Relaxed structures from a DFT study of a free-standing (001) film of 6 cation layers cut from polar orthorhombic (Pca21) Hf0.5Zr0.5O2; polar axis c, Hf and Zr in alternate planes, with 1 × (NH2⁻ added on the positive face and H⁺ added on the negative face) per 26 Å² cell

They can include metastable forms, forms that only their symmetry keeps from distorting, and reference structures, such as a clean host or a free molecule. Many lattices were held, and may come from another functional. Learned potentials proposed many of the starting structures, and made any amorphous part.

A film (3 H, 6 Hf, 1 N, 24 O and 6 Zr atoms), relaxed in r2SCAN+rVV10:
40
Lattice="5.0381 0 0 -0.0016 5.2489 0 0 0 30.7" pbc="T T F"
H 2.723 0.862 6.989
H 1.497 1.886 7.386
N 2.219 1.276 7.771
O 0.362 3.331 8.601
O 4.432 0.563 9.05
Zr 3.747 2.386 9.222
Hf 1.178 5.088 9.267
O 2.684 3.92 10.234
O 2.185 1.294 10.433
O 4.52 2.067 11.209
O 0.41 4.624 11.199
Hf 3.642 0.198 11.629
Zr 1.337 2.795 11.698
O 2.296 1.347 12.929
O 2.74 4.004 12.864
O 4.635 0.64 13.547
O 0.443 3.256 13.631
Zr 3.7 2.438 14.169
Hf 1.339 5.073 14.18
O 2.303 1.23 15.432
O 2.733 3.881 15.427
O 4.631 1.949 16.08
O 0.372 4.59 16.058
Hf 3.665 0.169 16.701
Zr 1.351 2.791 16.677
O 2.312 1.378 17.95
O 2.724 4.021 17.978
O 4.661 0.669 18.572
O 0.399 3.297 18.576
Zr 3.715 2.463 19.199
Hf 1.298 5.05 19.259
O 2.336 1.246 20.405
O 2.745 3.87 20.501
O 4.725 1.919 21.163
O 0.351 4.573 21.162
Hf 3.574 0.212 21.688
Zr 1.499 2.704 21.766
O 2.445 1.432 22.909
O 2.687 4.115 23.059
H 2.283 4.699 23.711

A film (3 H, 6 Hf, 1 N, 24 O and 6 Zr atoms), relaxed in r2SCAN+rVV10:
40
Lattice="5.0381 0 0 -0.0016 5.2489 0 0 0 30.6" pbc="T T F"
H 2.729 0.888 7.014
H 1.505 1.913 7.414
N 2.227 1.303 7.797
O 0.37 3.356 8.627
O 4.438 0.587 9.078
Zr 3.756 2.412 9.248
Hf 1.185 5.114 9.292
O 2.691 3.945 10.258
O 2.191 1.319 10.458
O 4.526 2.092 11.235
O 0.417 4.648 11.224
Hf 3.648 0.222 11.654
Zr 1.343 2.819 11.723
O 2.746 4.028 12.887
O 2.301 1.371 12.954
O 4.64 0.662 13.574
O 0.447 3.279 13.655
Zr 3.705 2.461 14.194
Hf 1.345 5.096 14.205
O 2.737 3.904 15.448
O 2.307 1.253 15.459
O 4.635 1.975 16.106
O 0.377 4.611 16.082
Hf 3.671 0.192 16.724
Zr 1.356 2.815 16.704
O 2.313 1.397 17.979
O 2.728 4.042 17.993
O 4.666 0.692 18.59
O 0.406 3.323 18.614
Zr 3.723 2.48 19.228
Hf 1.313 5.084 19.276
O 2.337 1.268 20.439
O 2.744 3.914 20.505
O 4.728 1.935 21.172
O 0.367 4.605 21.221
Hf 3.573 0.247 21.758
Zr 1.499 2.754 21.752
O 2.5 1.529 22.93
O 2.762 4.1 23.095
H 3.16 3.37 23.586
